Relaxed surfaces of LaYO3 (Pnma)

Miller indices refer to the conventional cell with roughly a = 6.1 Å, b = 8.5 Å, c = 5.9 Å. A slab's termination, or an adsorbate's site, needn't be the most stable one. Unless it was free, the lattice is the bulk crystal's, which may come from another functional.

A (001) slab (16 La, 48 O and 16 Y atoms), relaxed in r2SCAN:
80
Lattice="10.4773 0 0 3.399 9.9106 0 0 0 26.7255" pbc="T T F"
O 9.259 1.662 8.048
O 2.273 4.157 8.048
O 2.061 0.762 8.102
O 5.327 6.707 8.319
O 9.254 9.513 8.32
O 8.281 6.722 8.705
La 6.81 8.783 8.711
La 7.076 1.492 8.835
La 3.143 6.166 8.834
Y 0.051 0.056 8.857
Y 3.381 2.435 8.857
La 10.614 3.456 9.025
Y 6.77 5.204 9.013
Y 10.208 7.659 9.014
O 5.442 3.322 9.085
O 12.419 8.304 9.085
O 8.436 3.792 10.009
O 11.001 5.625 10.01
O 3.933 0.717 10.28
O 4.896 8.886 10.279
O 10.338 1.328 10.634
O 2.236 3.027 10.632
O 7.262 0.908 11.053
O 3.634 5.8 11.052
O 6.584 5.778 11.056
O 9.725 8.021 11.056
La 1.956 0.909 11.729
La 8.871 5.896 11.72
Y 8.761 2.446 11.842
Y 1.694 4.881 11.842
Y 5.197 7.35 11.844
Y 8.688 9.844 11.844
La 5.079 3.919 12.02
La 11.972 8.842 12.02
O 10.245 3.973 12.601
O 6.82 8.769 12.58
O 7.127 3.444 13.038
O 11.758 6.751 13.038
O 4.794 1.724 13.134
O 3.664 8.401 13.134
O 8.983 0.985 13.534
O 3.004 4.197 13.534
O 5.341 5.905 13.635
O 10.009 9.238 13.635
O 8.568 6.32 14.045
O 1.54 1.493 14.11
La 6.877 1.462 14.639
La 3.235 6.345 14.64
Y 3.486 2.397 14.819
Y 6.962 4.891 14.836
Y 10.441 7.376 14.836
Y 3.451 9.856 14.819
La 7.126 8.339 14.936
La 10.649 3.408 14.973
O 5.411 3.325 15.62
O 8.364 3.317 15.616
O 11.476 5.54 15.616
O 12.426 8.336 15.619
O 4.011 0.549 16.036
O 5.029 8.76 16.036
O 6.687 6.401 16.418
O 9.103 8.125 16.418
O 10.195 1.322 16.637
O 2.293 3.161 16.637
O 7.212 0.843 17.592
La 1.903 0.984 17.623
O 3.712 5.827 17.593
Y 8.537 2.727 17.663
Y 11.977 5.185 17.663
La 4.914 3.691 17.839
Y 5.219 7.494 17.813
La 12.241 8.924 17.839
Y 8.545 9.869 17.812
O 10.063 4.228 17.971
La 8.575 6.31 17.988
O 7.097 4.221 18.367
O 11.032 7.031 18.367
O 4.032 1.684 18.612
O 7.225 8.201 18.58
O 3.948 9.107 18.612
